Relaxed structures from a DFT study of these cases:
- the reaction aniline → NHPh* + H* (by N-H scission) on amorphous Ta2O5 with 4.7 OH per nm²
- the reaction OH* + aniline → NHPh* + H2O on amorphous Ta2O5 with 4.7 OH per nm²
- aniline adsorbed on amorphous Ta2O5 with 4.7 OH per nm²

They can include metastable forms and reference structures, such as a clean host or a free molecule. Learned potentials proposed many of the starting structures, and made any amorphous part.

A slab (C6H19NO66Ta24), relaxed in r2SCAN+rVV10 with the first 49 atoms held:
116
Lattice="11.1278 0 0 -0.443 11.4116 0 0 0 32.5" pbc="T T F"
H 3.724 9.519 6
H 2.882 7.387 6.176
O 2.842 9.295 6.318
O 2.924 6.495 6.567
H 0.595 9.244 6.573
H 1.854 0.684 7.546
O 0.745 9.534 7.479
H 6.773 5.905 7.679
O 9.882 7.999 7.74
O 7.698 6.181 7.752
O 4.599 10.292 7.785
O 2.536 0.328 8.125
O 4.84 5.154 8.054
Ta 2.679 9.712 8.248
Ta 3.183 6.081 8.387
O 7.596 0.341 8.471
O 9.711 10.951 8.577
H 5.228 4.592 8.747
O 1.61 5.16 8.701
O 10.525 2.332 8.774
O 10.202 5.142 8.752
Ta 9.133 6.652 8.841
O 3.209 7.957 8.753
Ta 5.841 0.005 9.033
O 1.934 2.64 8.963
Ta 10.502 9.309 9.037
O 4.866 1.625 9.154
Ta 9.224 1.087 9.33
Ta 0.372 3.85 9.551
O 7.918 2.576 9.663
O 1.227 9.526 9.707
Ta 3.028 1.444 9.814
O 8.508 8.423 9.819
O 3.427 10.754 9.916
O -0.254 7.551 10.128
O 3.652 5.792 10.381
O 8.093 5.994 10.474
O 5.946 4.169 10.618
O 5.814 10.594 10.649
Ta 7.89 4.029 10.814
O 9.86 3.814 10.904
O 9.649 0.663 11.041
O 5.704 8.032 10.97
O 10.435 9.963 11.014
O 1.763 1.004 11.234
O 3.557 2.826 11.165
O 1.224 3.877 11.188
Ta 7.494 7.897 11.373
O 2.809 8.551 11.393
Ta 4.327 4.613 11.549
Ta 0.816 8.424 11.551
Ta 4.36 9.554 11.64
Ta -0.207 11.407 12.206
O 1.234 6.764 12.423
O -0.058 2.037 12.531
O 7.727 9.4 12.477
O 8.008 3.525 12.594
O 3.705 11.15 12.604
Ta 1.952 2.703 12.709
O 10.222 8.099 12.737
O 0.983 9.981 12.727
O 2.926 4.58 12.948
O 5.378 5.517 12.875
Ta 10.041 3.587 12.973
O 9.982 5.427 12.981
O 7.72 6.814 12.999
O 4.919 8.988 13.342
O 1.574 0.88 13.725
O 3.543 2.263 13.712
O 9.727 11.103 13.715
O 0.794 3.909 13.844
Ta 1.759 5.811 14.025
Ta 9.675 6.996 14.087
Ta 3.399 0.375 14.201
O 3.105 7.125 14.199
Ta 8.24 10.121 14.169
Ta 6.525 5.916 14.299
O 6.755 11.295 14.255
O 9.403 3.126 14.749
O 0.164 6.628 14.936
O 2.944 9.953 14.927
O 8.7 8.46 14.992
Ta 4.077 8.464 15.091
O 6.302 4.218 15.203
O 8.35 5.639 15.159
O 5.733 7.204 15.264
O 4.874 0.778 15.464
O 2.414 5.274 15.791
Ta 8.002 3.713 15.855
H 1.349 0.013 16.055
Ta 6.556 0.278 16.055
O 5.388 9.717 16.21
O 8.06 10.709 16.185
N 2.244 0.416 16.319
H 0.12 2.024 16.29
O 7.396 1.981 16.321
H 2.004 4.592 16.335
H 3.117 6.876 16.785
O 3.462 7.788 16.782
H 2.328 11.12 16.82
H 8.302 10.092 16.879
C 0.893 2.334 16.987
C 2.065 1.594 17.102
H 5.557 9.344 17.082
O 8.498 4.255 17.609
H 10.93 4.032 17.696
C 0.723 3.469 17.773
H 8.615 5.182 17.833
O 6.431 0.045 17.995
H 3.99 1.42 18.038
C 3.077 2.001 17.968
H 6.921 0.634 18.574
C 2.902 3.142 18.737
C 1.724 3.876 18.651
H 1.589 4.766 19.253
H 3.69 3.457 19.409

A slab (C6H19NO66Ta24), relaxed in r2SCAN+rVV10 with the first 49 atoms held:
116
Lattice="11.1278 0 0 -0.443 11.4116 0 0 0 32.5" pbc="T T F"
H 3.724 9.519 6
H 2.882 7.387 6.176
O 2.842 9.295 6.318
O 2.924 6.495 6.567
H 0.595 9.244 6.573
H 1.854 0.684 7.546
O 0.745 9.534 7.479
H 6.773 5.905 7.679
O 9.882 7.999 7.74
O 7.698 6.181 7.752
O 4.599 10.292 7.785
O 2.536 0.328 8.125
O 4.84 5.154 8.054
Ta 2.679 9.712 8.248
Ta 3.183 6.081 8.387
O 7.596 0.341 8.471
O 9.711 10.951 8.577
H 5.228 4.592 8.747
O 1.61 5.16 8.701
O 10.525 2.332 8.774
O 10.202 5.142 8.752
Ta 9.133 6.652 8.841
O 3.209 7.957 8.753
Ta 5.841 0.005 9.033
O 1.934 2.64 8.963
Ta 10.502 9.309 9.037
O 4.866 1.625 9.154
Ta 9.224 1.087 9.33
Ta 0.372 3.85 9.551
O 7.918 2.576 9.663
O 1.227 9.526 9.707
Ta 3.028 1.444 9.814
O 8.508 8.423 9.819
O 3.427 10.754 9.916
O -0.254 7.551 10.128
O 3.652 5.792 10.381
O 8.093 5.994 10.474
O 5.946 4.169 10.618
O 5.814 10.594 10.649
Ta 7.89 4.029 10.814
O 9.86 3.814 10.904
O 9.649 0.663 11.041
O 5.704 8.032 10.97
O 10.435 9.963 11.014
O 1.763 1.004 11.234
O 3.557 2.826 11.165
O 1.224 3.877 11.188
Ta 7.494 7.897 11.373
O 2.809 8.551 11.393
Ta 0.815 8.426 11.544
Ta 4.332 4.608 11.551
Ta 4.377 9.517 11.609
Ta -0.205 11.403 12.215
O 1.227 6.742 12.391
O 7.731 9.403 12.461
O 3.78 11.221 12.506
O -0.048 2.021 12.567
O 7.975 3.501 12.569
Ta 1.933 2.722 12.71
O 10.244 8.094 12.748
O 1.003 9.985 12.717
O 5.389 5.477 12.911
Ta 10 3.567 12.996
O 2.917 4.608 12.962
O 9.936 5.418 13.018
O 7.709 6.828 13.011
O 4.822 9.005 13.341
O 3.553 2.314 13.704
O 9.714 11.106 13.699
O 1.639 0.872 13.768
O 0.77 3.916 13.827
Ta 1.743 5.845 14.01
Ta 3.501 0.396 14.078
Ta 9.663 7.004 14.096
O 3.016 7.221 14.224
Ta 8.208 10.152 14.167
O 6.68 11.249 14.239
Ta 6.514 5.942 14.337
O 9.318 3.144 14.703
O 0.161 6.609 14.956
O 8.661 8.483 14.966
O 2.911 10.099 15.026
Ta 4.004 8.553 15.144
O 8.36 5.708 15.211
O 6.343 4.289 15.301
O 5.643 7.225 15.254
O 4.85 0.822 15.45
H 0.581 2.289 15.657
O 2.324 5.165 15.793
H 3.001 4.486 15.875
Ta 8.059 3.828 16.011
Ta 6.559 0.374 16.058
O 5.439 9.696 16.14
O 7.392 2.052 16.242
O 8.022 10.806 16.158
H 0.587 11.352 16.275
H 10.913 4.404 16.371
H 6.121 9.112 16.496
C 0.193 1.886 16.583
H 2.979 6.915 16.785
O 3.356 7.811 16.781
C 0.441 0.567 16.935
H 8.614 10.696 16.91
N 10.209 4.028 17.006
C 10.546 2.689 17.417
H 10.117 4.647 17.804
O 7.799 4.352 17.861
O 6.346 0.183 17.959
C 11.052 0.046 18.119
H 6.905 4.259 18.208
H -0.306 10.432 18.398
H 5.492 10.833 18.374
C 10.018 2.174 18.598
C 10.275 0.854 18.944
H 9.395 2.799 19.226
H 9.863 0.457 19.864

A slab (C6H19NO66Ta24), relaxed in r2SCAN+rVV10 with the first 49 atoms held:
116
Lattice="11.1278 0 0 -0.443 11.4116 0 0 0 32.5" pbc="T T F"
H 3.724 9.519 6
H 2.882 7.387 6.176
O 2.842 9.295 6.318
O 2.924 6.495 6.567
H 0.595 9.244 6.573
H 1.854 0.684 7.546
O 0.745 9.534 7.479
H 6.773 5.905 7.679
O 9.882 7.999 7.74
O 7.698 6.181 7.752
O 4.599 10.292 7.785
O 2.536 0.328 8.125
O 4.84 5.154 8.054
Ta 2.679 9.712 8.248
Ta 3.183 6.081 8.387
O 7.596 0.341 8.471
O 9.711 10.951 8.577
H 5.228 4.592 8.747
O 1.61 5.16 8.701
O 10.525 2.332 8.774
O 10.202 5.142 8.752
Ta 9.133 6.652 8.841
O 3.209 7.957 8.753
Ta 5.841 0.005 9.033
O 1.934 2.64 8.963
Ta 10.502 9.309 9.037
O 4.866 1.625 9.154
Ta 9.224 1.087 9.33
Ta 0.372 3.85 9.551
O 7.918 2.576 9.663
O 1.227 9.526 9.707
Ta 3.028 1.444 9.814
O 8.508 8.423 9.819
O 3.427 10.754 9.916
O -0.254 7.551 10.128
O 3.652 5.792 10.381
O 8.093 5.994 10.474
O 5.946 4.169 10.618
O 5.814 10.594 10.649
Ta 7.89 4.029 10.814
O 9.86 3.814 10.904
O 9.649 0.663 11.041
O 5.704 8.032 10.97
O 10.435 9.963 11.014
O 1.763 1.004 11.234
O 3.557 2.826 11.165
O 1.224 3.877 11.188
Ta 7.494 7.897 11.373
O 2.809 8.551 11.393
Ta 0.815 8.432 11.542
Ta 4.331 4.611 11.557
Ta 4.377 9.517 11.612
Ta -0.21 11.405 12.217
O 1.238 6.748 12.391
O 7.724 9.409 12.461
O 3.769 11.213 12.519
O -0.047 2.025 12.551
O 8.009 3.521 12.586
Ta 1.951 2.707 12.712
O 10.242 8.099 12.736
O 1 9.986 12.718
O 5.393 5.458 12.921
Ta 10.05 3.6 12.952
O 2.923 4.596 12.965
O 9.982 5.443 12.975
O 7.704 6.833 13.001
O 4.818 9.004 13.341
O 1.622 0.869 13.748
O 3.553 2.292 13.708
O 9.706 11.112 13.7
O 0.783 3.913 13.818
Ta 1.732 5.841 14.001
Ta 3.473 0.369 14.092
Ta 9.662 7.011 14.088
O 3.056 7.166 14.215
Ta 8.199 10.153 14.165
O 6.688 11.266 14.245
Ta 6.497 5.95 14.359
O 9.409 3.158 14.722
O 0.168 6.628 14.941
O 8.669 8.483 14.966
O 2.883 10.059 15.003
O 8.367 5.678 15.118
Ta 3.997 8.532 15.141
O 5.665 7.272 15.261
O 6.298 4.395 15.44
O 4.818 0.785 15.461
H 0.318 2.147 15.744
O 2.296 5.162 15.816
Ta 8.096 3.779 15.899
H 3.063 4.581 15.882
H 0.378 11.151 15.906
Ta 6.532 0.361 16.068
O 5.4 9.695 16.147
O 7.346 2.046 16.204
O 8.001 10.77 16.169
H 6.077 9.106 16.504
C 0.6 1.715 16.696
C 0.886 0.358 16.794
H 2.939 6.901 16.766
O 3.321 7.796 16.77
H 0.799 4.342 16.923
H 8.474 10.438 16.937
O 8.892 4.143 17.511
H 9.945 4.074 17.64
N 0.34 3.906 17.731
C 0.675 2.521 17.83
O 6.345 0.171 17.965
C 0.805 11.207 18.013
H 1.05 10.153 18.074
H 5.465 10.852 18.407
H 0.651 4.411 18.553
C 1.312 0.603 19.143
C 1.024 1.96 19.055
H 1.083 2.587 19.939
H 1.596 0.181 20.099

A slab (C6H19NO66Ta24), relaxed in r2SCAN+rVV10 with the first 49 atoms held:
116
Lattice="11.1278 0 0 -0.443 11.4116 0 0 0 32.5" pbc="T T F"
H 3.724 9.519 6
H 2.882 7.387 6.176
O 2.842 9.295 6.318
O 2.924 6.495 6.567
H 0.595 9.244 6.573
H 1.854 0.684 7.546
O 0.745 9.534 7.479
H 6.773 5.905 7.679
O 9.882 7.999 7.74
O 7.698 6.181 7.752
O 4.599 10.292 7.785
O 2.536 0.328 8.125
O 4.84 5.154 8.054
Ta 2.679 9.712 8.248
Ta 3.183 6.081 8.387
O 7.596 0.341 8.471
O 9.711 10.951 8.577
H 5.228 4.592 8.747
O 1.61 5.16 8.701
O 10.525 2.332 8.774
O 10.202 5.142 8.752
Ta 9.133 6.652 8.841
O 3.209 7.957 8.753
Ta 5.841 0.005 9.033
O 1.934 2.64 8.963
Ta 10.502 9.309 9.037
O 4.866 1.625 9.154
Ta 9.224 1.087 9.33
Ta 0.372 3.85 9.551
O 7.918 2.576 9.663
O 1.227 9.526 9.707
Ta 3.028 1.444 9.814
O 8.508 8.423 9.819
O 3.427 10.754 9.916
O -0.254 7.551 10.128
O 3.652 5.792 10.381
O 8.093 5.994 10.474
O 5.946 4.169 10.618
O 5.814 10.594 10.649
Ta 7.89 4.029 10.814
O 9.86 3.814 10.904
O 9.649 0.663 11.041
O 5.704 8.032 10.97
O 10.435 9.963 11.014
O 1.763 1.004 11.234
O 3.557 2.826 11.165
O 1.224 3.877 11.188
Ta 7.494 7.897 11.373
O 2.809 8.551 11.393
Ta 0.815 8.429 11.544
Ta 4.329 4.612 11.557
Ta 4.378 9.514 11.613
Ta -0.212 11.404 12.217
O 1.241 6.751 12.402
O 7.724 9.408 12.46
O 3.775 11.213 12.513
O -0.046 2.025 12.553
O 8.008 3.517 12.586
Ta 1.95 2.708 12.709
O 10.24 8.095 12.734
O 0.997 9.984 12.72
O 5.387 5.475 12.913
Ta 10.046 3.596 12.96
O 2.922 4.598 12.966
O 9.981 5.439 12.978
O 7.705 6.832 12.999
O 4.81 8.998 13.343
O 3.553 2.293 13.703
O 9.694 11.115 13.691
O 1.625 0.867 13.754
O 0.783 3.91 13.82
Ta 1.731 5.837 14.014
Ta 3.48 0.37 14.085
Ta 9.66 7.01 14.087
O 3.055 7.159 14.235
Ta 8.193 10.153 14.168
O 6.655 11.23 14.245
Ta 6.492 5.961 14.352
O 9.407 3.173 14.735
O 0.164 6.627 14.944
O 8.667 8.483 14.961
O 2.883 10.064 15.003
O 8.355 5.684 15.116
Ta 3.996 8.535 15.15
O 5.665 7.278 15.265
O 6.283 4.391 15.415
O 4.814 0.789 15.461
H 0.731 2.161 15.738
O 2.285 5.141 15.825
H 0.262 11.107 15.815
Ta 8.072 3.787 15.892
H 3.093 4.619 15.892
Ta 6.529 0.359 16.069
O 7.338 2.049 16.191
O 5.397 9.695 16.166
O 8.001 10.794 16.163
H 6.073 9.112 16.531
C 0.51 0.259 16.719
C 0.537 1.648 16.672
H 2.92 6.919 16.787
O 3.322 7.803 16.78
H 8.595 10.655 16.909
H 0.813 4.196 17.005
O 8.805 4.186 17.532
H 9.837 4.121 17.662
C 0.297 2.386 17.829
N 0.257 3.806 17.773
H -0.199 9.925 17.948
C -0.21 11.009 17.912
O 6.339 0.191 17.966
H 5.496 10.865 18.429
H 0.574 4.228 18.638
C 0.005 1.728 19.022
C 11.103 0.34 19.06
H 10.923 2.303 19.918
H 10.441 11.251 19.996

A slab (C6H19NO66Ta24), relaxed in r2SCAN+rVV10 with the first 49 atoms held:
116
Lattice="11.1278 0 0 -0.443 11.4116 0 0 0 32.5" pbc="T T F"
H 3.724 9.519 6
H 2.882 7.387 6.176
O 2.842 9.295 6.318
O 2.924 6.495 6.567
H 0.595 9.244 6.573
H 1.854 0.684 7.546
O 0.745 9.534 7.479
H 6.773 5.905 7.679
O 9.882 7.999 7.74
O 7.698 6.181 7.752
O 4.599 10.292 7.785
O 2.536 0.328 8.125
O 4.84 5.154 8.054
Ta 2.679 9.712 8.248
Ta 3.183 6.081 8.387
O 7.596 0.341 8.471
O 9.711 10.951 8.577
H 5.228 4.592 8.747
O 1.61 5.16 8.701
O 10.525 2.332 8.774
O 10.202 5.142 8.752
Ta 9.133 6.652 8.841
O 3.209 7.957 8.753
Ta 5.841 0.005 9.033
O 1.934 2.64 8.963
Ta 10.502 9.309 9.037
O 4.866 1.625 9.154
Ta 9.224 1.087 9.33
Ta 0.372 3.85 9.551
O 7.918 2.576 9.663
O 1.227 9.526 9.707
Ta 3.028 1.444 9.814
O 8.508 8.423 9.819
O 3.427 10.754 9.916
O -0.254 7.551 10.128
O 3.652 5.792 10.381
O 8.093 5.994 10.474
O 5.946 4.169 10.618
O 5.814 10.594 10.649
Ta 7.89 4.029 10.814
O 9.86 3.814 10.904
O 9.649 0.663 11.041
O 5.704 8.032 10.97
O 10.435 9.963 11.014
O 1.763 1.004 11.234
O 3.557 2.826 11.165
O 1.224 3.877 11.188
Ta 7.494 7.897 11.373
O 2.809 8.551 11.393
Ta 0.811 8.414 11.547
Ta 4.326 4.613 11.552
Ta 4.375 9.519 11.613
Ta -0.196 11.401 12.207
O 1.219 6.746 12.389
O 7.711 9.419 12.446
O 3.77 11.212 12.533
O -0.042 2.027 12.57
O 8.011 3.508 12.585
Ta 1.95 2.722 12.72
O 10.202 8.097 12.72
O 0.982 9.968 12.736
O 2.914 4.609 12.939
O 5.37 5.51 12.897
Ta 10.045 3.597 12.969
O 9.951 5.438 13.001
O 7.686 6.832 13.006
O 4.832 9.002 13.342
O 1.644 0.863 13.746
O 3.566 2.313 13.704
O 9.714 11.108 13.699
O 0.789 3.931 13.834
Ta 1.755 5.847 14.026
Ta 3.495 0.403 14.104
Ta 9.654 7.02 14.092
Ta 8.193 10.158 14.148
O 3.026 7.218 14.218
O 6.689 11.283 14.245
Ta 6.479 5.958 14.336
O 9.401 3.181 14.746
O 0.162 6.675 14.921
O 8.64 8.491 14.954
O 2.928 10.091 15.023
Ta 4.015 8.548 15.143
O 8.332 5.695 15.162
O 6.287 4.307 15.293
O 5.644 7.246 15.282
H -0.172 10.478 15.421
O 4.866 0.813 15.468
O 2.425 5.232 15.759
H 10.634 1.353 15.911
Ta 8.036 3.794 15.878
Ta 6.558 0.352 16.077
H 2.318 4.349 16.133
O 5.452 9.698 16.143
O 8.047 10.793 16.148
O 7.396 2.048 16.242
H 0.857 9.673 16.434
N 0.165 10.41 16.374
H 6.124 9.104 16.5
C 0.375 1.401 16.558
C 1.079 0.225 16.847
H 0.245 3.518 16.828
H 3 6.93 16.812
O 3.318 7.848 16.778
H 8.624 10.471 16.851
C 0.8 2.617 17.071
C 2.231 0.306 17.639
O 8.593 4.255 17.618
H 2.355 10.814 17.84
C 1.936 2.691 17.878
O 6.365 0.177 17.977
C 2.65 1.528 18.148
H 2.258 3.64 18.293
H 8.825 3.644 18.323
H 5.585 10.832 18.459
H 3.552 1.571 18.747

A slab (C6H19NO66Ta24), relaxed in r2SCAN+rVV10 with the first 49 atoms held:
116
Lattice="11.1278 0 0 -0.443 11.4116 0 0 0 32.5" pbc="T T F"
H 3.724 9.519 6
H 2.882 7.387 6.176
O 2.842 9.295 6.318
O 2.924 6.495 6.567
H 0.595 9.244 6.573
H 1.854 0.684 7.546
O 0.745 9.534 7.479
H 6.773 5.905 7.679
O 9.882 7.999 7.74
O 7.698 6.181 7.752
O 4.599 10.292 7.785
O 2.536 0.328 8.125
O 4.84 5.154 8.054
Ta 2.679 9.712 8.248
Ta 3.183 6.081 8.387
O 7.596 0.341 8.471
O 9.711 10.951 8.577
H 5.228 4.592 8.747
O 1.61 5.16 8.701
O 10.525 2.332 8.774
O 10.202 5.142 8.752
Ta 9.133 6.652 8.841
O 3.209 7.957 8.753
Ta 5.841 0.005 9.033
O 1.934 2.64 8.963
Ta 10.502 9.309 9.037
O 4.866 1.625 9.154
Ta 9.224 1.087 9.33
Ta 0.372 3.85 9.551
O 7.918 2.576 9.663
O 1.227 9.526 9.707
Ta 3.028 1.444 9.814
O 8.508 8.423 9.819
O 3.427 10.754 9.916
O -0.254 7.551 10.128
O 3.652 5.792 10.381
O 8.093 5.994 10.474
O 5.946 4.169 10.618
O 5.814 10.594 10.649
Ta 7.89 4.029 10.814
O 9.86 3.814 10.904
O 9.649 0.663 11.041
O 5.704 8.032 10.97
O 10.435 9.963 11.014
O 1.763 1.004 11.234
O 3.557 2.826 11.165
O 1.224 3.877 11.188
Ta 7.494 7.897 11.373
O 2.809 8.551 11.393
Ta 4.321 4.612 11.553
Ta 0.822 8.421 11.559
Ta 4.352 9.553 11.639
Ta -0.195 11.406 12.201
O -0.057 2.034 12.53
O 1.286 6.785 12.478
O 7.744 9.4 12.46
O 8.009 3.519 12.592
O 3.721 11.165 12.599
Ta 1.951 2.713 12.7
O 1.006 9.982 12.711
O 10.251 8.098 12.764
O 2.906 4.613 12.927
O 5.372 5.495 12.908
Ta 10.038 3.584 12.966
O 9.977 5.432 12.981
O 7.706 6.822 13.013
O 4.811 8.953 13.359
O 1.607 0.888 13.717
O 3.563 2.313 13.693
O 9.763 11.1 13.708
O 0.779 3.9 13.834
Ta 1.724 5.786 14.075
Ta 9.67 6.993 14.1
Ta 3.433 0.426 14.189
Ta 8.27 10.128 14.154
O 6.804 11.296 14.216
Ta 6.501 5.933 14.329
O 2.991 7.168 14.446
O 9.415 3.159 14.753
O 0.146 6.572 14.982
O 8.675 8.449 14.982
O 2.961 10.089 15.057
O 8.351 5.668 15.162
Ta 4.046 8.544 15.165
O 6.309 4.273 15.294
O 5.649 7.187 15.303
O 5.003 0.813 15.372
O 2.421 4.942 15.714
Ta 8.063 3.783 15.888
Ta 6.65 0.333 16.04
H 2.397 2.319 16.063
H 3.288 5.138 16.077
O 5.553 9.681 16.074
O 8.094 10.751 16.149
N 2.573 1.338 16.283
O 7.452 2.04 16.309
H 6.213 9.086 16.45
H 0.171 2.428 16.656
H 3.433 1.304 16.823
H 8.658 10.504 16.892
C 1.49 0.775 17.024
O 3.49 8.064 16.966
C 0.291 1.469 17.151
H 2.86 7.363 17.152
H 2.128 10.382 17.481
O 8.631 4.274 17.623
C 1.208 10.938 17.622
O 6.365 0.133 17.943
C 10.399 0.932 17.924
H 9.459 1.464 18.023
H 8.629 3.742 18.421
C 0.177 10.406 18.384
H 5.545 10.764 18.354
C 10.117 11.112 18.553
H 0.309 9.438 18.853
H 9.325 10.712 19.178

A slab (H12O66Ta24), relaxed in r2SCAN+rVV10 with the first 49 atoms held:
102
Lattice="11.1278 0 0 -0.443 11.4116 0 0 0 32.5" pbc="T T F"
H 3.724 9.519 6
H 2.882 7.387 6.176
O 2.842 9.295 6.318
O 2.924 6.495 6.567
H 0.595 9.244 6.573
H 1.854 0.684 7.546
O 0.745 9.534 7.479
H 6.773 5.905 7.679
O 9.882 7.999 7.74
O 7.698 6.181 7.752
O 4.599 10.292 7.785
O 2.536 0.328 8.125
O 4.84 5.154 8.054
Ta 2.679 9.712 8.248
Ta 3.183 6.081 8.387
O 7.596 0.341 8.471
O 9.711 10.951 8.577
H 5.228 4.592 8.747
O 1.61 5.16 8.701
O 10.525 2.332 8.774
O 10.202 5.142 8.752
Ta 9.133 6.652 8.841
O 3.209 7.957 8.753
Ta 5.841 0.005 9.033
O 1.934 2.64 8.963
Ta 10.502 9.309 9.037
O 4.866 1.625 9.154
Ta 9.224 1.087 9.33
Ta 0.372 3.85 9.551
O 7.918 2.576 9.663
O 1.227 9.526 9.707
Ta 3.028 1.444 9.814
O 8.508 8.423 9.819
O 3.427 10.754 9.916
O -0.254 7.551 10.128
O 3.652 5.792 10.381
O 8.093 5.994 10.474
O 5.946 4.169 10.618
O 5.814 10.594 10.649
Ta 7.89 4.029 10.814
O 9.86 3.814 10.904
O 9.649 0.663 11.041
O 5.704 8.032 10.97
O 10.435 9.963 11.014
O 1.763 1.004 11.234
O 3.557 2.826 11.165
O 1.224 3.877 11.188
Ta 7.494 7.897 11.373
O 2.809 8.551 11.393
Ta 0.81 8.423 11.547
Ta 4.325 4.612 11.551
Ta 4.376 9.52 11.61
Ta -0.207 11.403 12.216
O 1.224 6.756 12.406
O 7.701 9.401 12.476
O 3.765 11.207 12.508
O -0.046 2.029 12.558
O 8.005 3.505 12.584
Ta 1.95 2.717 12.715
O 10.211 8.093 12.721
O 0.994 9.983 12.72
O 2.916 4.602 12.945
O 5.371 5.523 12.881
Ta 10.035 3.585 12.976
O 9.957 5.424 12.992
O 7.702 6.821 12.999
O 4.843 9.021 13.352
O 3.56 2.287 13.677
O 9.697 11.104 13.691
O 1.617 0.871 13.768
O 0.787 3.921 13.845
Ta 1.743 5.833 14.023
Ta 3.463 0.368 14.079
Ta 9.653 7.009 14.083
O 3.032 7.188 14.241
Ta 8.204 10.145 14.173
O 6.687 11.286 14.248
Ta 6.487 5.956 14.32
O 9.379 3.153 14.744
O 0.146 6.638 14.925
O 8.674 8.481 14.973
O 2.883 10.06 14.979
Ta 4.011 8.536 15.132
O 6.276 4.284 15.25
O 8.327 5.674 15.165
O 5.661 7.258 15.242
O 4.803 0.804 15.46
O 2.392 5.253 15.795
Ta 7.997 3.75 15.863
Ta 6.504 0.317 16.05
H 2.038 4.482 16.245
O 5.341 9.75 16.224
O 8.014 10.756 16.161
O 7.335 2.024 16.278
H 3.079 6.908 16.821
O 3.416 7.821 16.796
H 8.312 10.214 16.896
H 5.488 9.412 17.115
O 8.56 4.221 17.606
H 8.814 5.104 17.884
O 6.438 0.067 17.977
H 6.874 0.688 18.565

A slab (C6H17NO65Ta24), relaxed in r2SCAN+rVV10 with the first 49 atoms held:
113
Lattice="11.1278 0 0 -0.443 11.4116 0 0 0 32.5" pbc="T T F"
H 3.724 9.519 6
H 2.882 7.387 6.176
O 2.842 9.295 6.318
O 2.924 6.495 6.567
H 0.595 9.244 6.573
H 1.854 0.684 7.546
O 0.745 9.534 7.479
H 6.773 5.905 7.679
O 9.882 7.999 7.74
O 7.698 6.181 7.752
O 4.599 10.292 7.785
O 2.536 0.328 8.125
O 4.84 5.154 8.054
Ta 2.679 9.712 8.248
Ta 3.183 6.081 8.387
O 7.596 0.341 8.471
O 9.711 10.951 8.577
H 5.228 4.592 8.747
O 1.61 5.16 8.701
O 10.525 2.332 8.774
O 10.202 5.142 8.752
Ta 9.133 6.652 8.841
O 3.209 7.957 8.753
Ta 5.841 0.005 9.033
O 1.934 2.64 8.963
Ta 10.502 9.309 9.037
O 4.866 1.625 9.154
Ta 9.224 1.087 9.33
Ta 0.372 3.85 9.551
O 7.918 2.576 9.663
O 1.227 9.526 9.707
Ta 3.028 1.444 9.814
O 8.508 8.423 9.819
O 3.427 10.754 9.916
O -0.254 7.551 10.128
O 3.652 5.792 10.381
O 8.093 5.994 10.474
O 5.946 4.169 10.618
O 5.814 10.594 10.649
Ta 7.89 4.029 10.814
O 9.86 3.814 10.904
O 9.649 0.663 11.041
O 5.704 8.032 10.97
O 10.435 9.963 11.014
O 1.763 1.004 11.234
O 3.557 2.826 11.165
O 1.224 3.877 11.188
Ta 7.494 7.897 11.373
O 2.809 8.551 11.393
Ta 4.327 4.615 11.548
Ta 0.81 8.425 11.542
Ta 4.379 9.51 11.611
Ta -0.205 11.402 12.218
O 1.219 6.751 12.386
O 7.691 9.412 12.471
O 3.769 11.206 12.514
O -0.039 2.028 12.568
O 8.007 3.502 12.586
Ta 1.955 2.715 12.715
O 10.192 8.088 12.707
O 0.989 9.975 12.727
O 2.925 4.594 12.949
O 5.355 5.567 12.856
Ta 10.036 3.587 12.989
O 9.955 5.426 13
O 7.688 6.827 12.994
O 4.822 9 13.346
O 3.574 2.286 13.692
O 9.704 11.102 13.697
O 1.636 0.866 13.766
O 0.798 3.923 13.843
Ta 1.745 5.84 14.003
Ta 3.485 0.376 14.084
Ta 9.644 7.019 14.082
O 3.052 7.17 14.213
Ta 8.193 10.161 14.162
Ta 6.465 5.964 14.308
O 6.724 11.343 14.266
O 9.408 3.179 14.765
O 0.157 6.678 14.894
O 8.637 8.481 14.954
O 2.901 10.073 15.019
O 8.301 5.661 15.123
Ta 3.991 8.531 15.147
O 6.242 4.256 15.166
O 5.641 7.238 15.282
O 4.844 0.776 15.477
Ta 7.957 3.766 15.829
O 2.345 5.279 15.808
Ta 6.539 0.331 16.096
O 5.426 9.682 16.135
H 1.983 4.504 16.245
O 7.992 10.708 16.193
O 7.36 2.043 16.335
H 6.087 9.08 16.501
H 2.985 6.88 16.767
O 3.322 7.796 16.771
H 8.324 10.136 16.897
H 10.601 5.697 17.195
N 8.312 4.455 17.657
C 9.864 6.328 17.676
H -0.003 8.055 17.663
C 10.155 7.659 17.943
O 6.34 0.117 17.995
C 8.619 5.794 18.008
H 7.844 3.949 18.403
H 5.457 10.796 18.431
C 7.672 6.609 18.634
C 9.213 8.468 18.571
H 9.455 9.497 18.819
H 6.694 6.205 18.875
C 7.974 7.935 18.919
H 7.238 8.554 19.42
